Relaxed structures: I-42m Ag2BaGeS4(001) on P42/nmc HfO2(001)

1 cell of Ag2BaGeS4(001) on 4 of HfO2(001), with [010] along [100]; the film is strained by +4.6% and +4.6% in the plane and −4.7% along its normal. The learned potential PET-MAD placed the film on the substrate, for up to three pairs of terminations. DFT then relaxed up to 6 Å on each side of the interface, with the rest of the substrate held and the rest of the film rigid, and the same atoms of each slab alone.

The interface (12 Ag, 6 Ba, 6 Ge, 28 Hf, 56 O and 24 S atoms), relaxed in r2SCAN+rVV10:
132
Lattice="7.1284 0 0 0 7.1284 0 0 0 53.76" pbc="T T F"
O 1.755 0.008 6.615
O 5.319 0.008 6.615
O 1.755 3.572 6.615
O 5.319 3.572 6.615
Hf 1.76 1.789 7.559
Hf 5.324 1.789 7.559
Hf 1.76 5.354 7.559
Hf 5.324 5.354 7.559
O 3.543 1.791 8.493
O 7.107 1.791 8.493
O 3.543 5.355 8.493
O 7.107 5.355 8.493
O 1.761 0.007 9.224
O 5.325 0.007 9.224
O 1.761 3.571 9.224
O 5.325 3.571 9.224
Hf 3.541 0.001 10.197
Hf 7.105 0.001 10.197
Hf 3.541 3.565 10.197
Hf 7.105 3.565 10.197
O 3.56 1.783 11.196
O 7.124 1.783 11.196
O 3.56 5.347 11.196
O 7.124 5.347 11.196
O 1.784 0 11.794
O 5.348 0 11.794
O 1.784 3.564 11.794
O 5.348 3.564 11.794
Hf 1.782 1.782 12.807
Hf 5.346 1.782 12.807
Hf 1.782 5.346 12.807
Hf 5.346 5.346 12.807
O 0 1.782 13.846
O 3.564 1.782 13.846
O 0 5.346 13.846
O 3.564 5.346 13.846
O 1.782 0 14.345
O 5.346 0 14.345
O 1.782 3.564 14.345
O 5.346 3.564 14.345
Hf 0 0 15.383
Hf 3.564 0 15.383
Hf 0 3.564 15.383
Hf 3.564 3.564 15.383
O 0 1.782 16.422
O 3.564 1.782 16.422
O 0 5.346 16.422
O 3.564 5.346 16.422
O 1.782 0 16.921
O 5.346 0 16.921
O 1.782 3.564 16.921
O 5.346 3.564 16.921
Hf 1.782 1.782 17.959
Hf 5.346 1.782 17.959
Hf 1.782 5.346 17.959
Hf 5.346 5.346 17.959
O 0.006 5.306 18.943
O 3.576 1.766 18.988
O 7.127 1.836 18.962
O 3.55 5.385 18.996
O 5.332 7.114 19.52
O 1.738 0.039 19.553
O 1.806 3.549 19.578
O 5.305 3.623 19.589
Hf 3.562 0.014 20.544
Hf 0.018 3.564 20.508
Hf 7.101 0.043 20.556
Hf 3.571 3.6 20.616
O 6.612 1.836 21.412
O 7.032 5.34 21.433
O 3.333 1.805 21.564
O 3.221 5.371 21.567
O 5.058 7.045 22.206
O 1.385 0.128 22.254
O 1.399 3.464 22.41
O 4.944 3.688 22.467
Hf 5.315 1.76 23.092
Hf 1.182 5.396 23.113
Hf 1.843 1.75 23.364
Hf 4.65 5.435 23.388
O 3.678 1.464 24.148
O 6.645 5.673 24.149
O 6.972 1.512 24.15
O 2.813 5.67 24.166
S 1.699 2.497 25.899
S 4.802 4.743 25.94
Ag 6.814 3.612 26.306
Ba 6.818 0.05 26.585
Ge 3.247 3.607 27.021
S 4.503 2.158 28.159
S 1.986 5.042 28.17
Ag 3.256 0.031 28.682
Ag 6.817 3.602 29.301
S 0.934 1.401 29.447
S 5.569 5.803 29.451
Ge 6.819 0.037 30.701
Ba 3.254 3.602 30.702
S 5.493 1.369 31.925
S 1.017 5.836 31.926
Ag 3.258 0.035 32.61
Ag 6.824 3.6 32.613
S 1.926 2.271 33.294
S 4.587 4.926 33.292
Ba 6.818 0.038 34.516
Ge 3.254 3.601 34.515
S 4.581 2.272 35.74
S 1.929 4.933 35.739
Ag 3.26 0.036 36.427
Ag 6.822 3.599 36.424
S 1.022 1.361 37.106
S 5.49 5.835 37.108
Ge 6.819 0.037 38.329
Ba 3.254 3.602 38.33
S 5.493 1.369 39.553
S 1.017 5.836 39.554
Ag 3.258 0.035 40.238
Ag 6.824 3.6 40.241
S 1.926 2.271 40.922
S 4.587 4.926 40.92
Ba 6.818 0.038 42.144
Ge 3.254 3.601 42.143
S 4.544 2.248 43.366
S 1.964 4.958 43.363
Ag 3.251 0.043 44.012
Ag 6.817 3.602 44.129
S 0.94 1.447 44.773
S 5.568 5.761 44.777
Ba 3.25 3.605 45.889
Ge 6.817 0.041 46.039
Ag 3.255 0.041 47.007
S 5.311 1.257 47.158
S 1.203 5.955 47.16

The strained slab of I-42m Ag2BaGeS4(001) alone (12 Ag, 6 Ba, 6 Ge and 24 S atoms), relaxed in r2SCAN+rVV10:
48
Lattice="7.1284 0 0 0 7.1284 0 0 0 34.56" pbc="T T F"
S 1.765 2.377 6.546
S 4.792 4.803 6.541
Ag 6.842 3.589 6.709
Ge 3.279 3.587 7.659
Ba 6.847 0.022 7.816
S 4.528 2.174 8.92
S 2.042 4.998 8.93
Ag 3.282 0.027 9.488
Ag 6.851 3.578 9.747
S 1 1.379 10.342
S 5.567 5.779 10.336
Ge 6.848 0.012 11.56
Ba 3.283 3.577 11.561
S 5.522 1.343 12.784
S 1.046 5.811 12.785
Ag 3.288 0.01 13.469
Ag 6.854 3.575 13.472
S 1.955 2.246 14.152
S 4.616 4.901 14.151
Ba 6.848 0.013 15.375
Ge 3.284 3.576 15.374
S 4.611 2.247 16.599
S 1.958 4.908 16.598
Ag 3.29 0.011 17.286
Ag 6.852 3.574 17.283
S 1.052 1.336 17.965
S 5.519 5.81 17.967
Ge 6.848 0.012 19.188
Ba 3.283 3.577 19.189
S 5.522 1.343 20.412
S 1.046 5.811 20.413
Ag 3.288 0.01 21.097
Ag 6.854 3.575 21.1
S 1.955 2.246 21.781
S 4.616 4.901 21.779
Ba 6.848 0.013 23.003
Ge 3.284 3.576 23.002
S 4.573 2.223 24.225
S 1.994 4.933 24.222
Ag 3.281 0.018 24.871
Ag 6.847 3.576 24.988
S 0.97 1.422 25.632
S 5.597 5.736 25.636
Ba 3.28 3.58 26.748
Ge 6.846 0.016 26.898
Ag 3.284 0.016 27.866
S 5.341 1.232 28.017
S 1.232 5.93 28.019
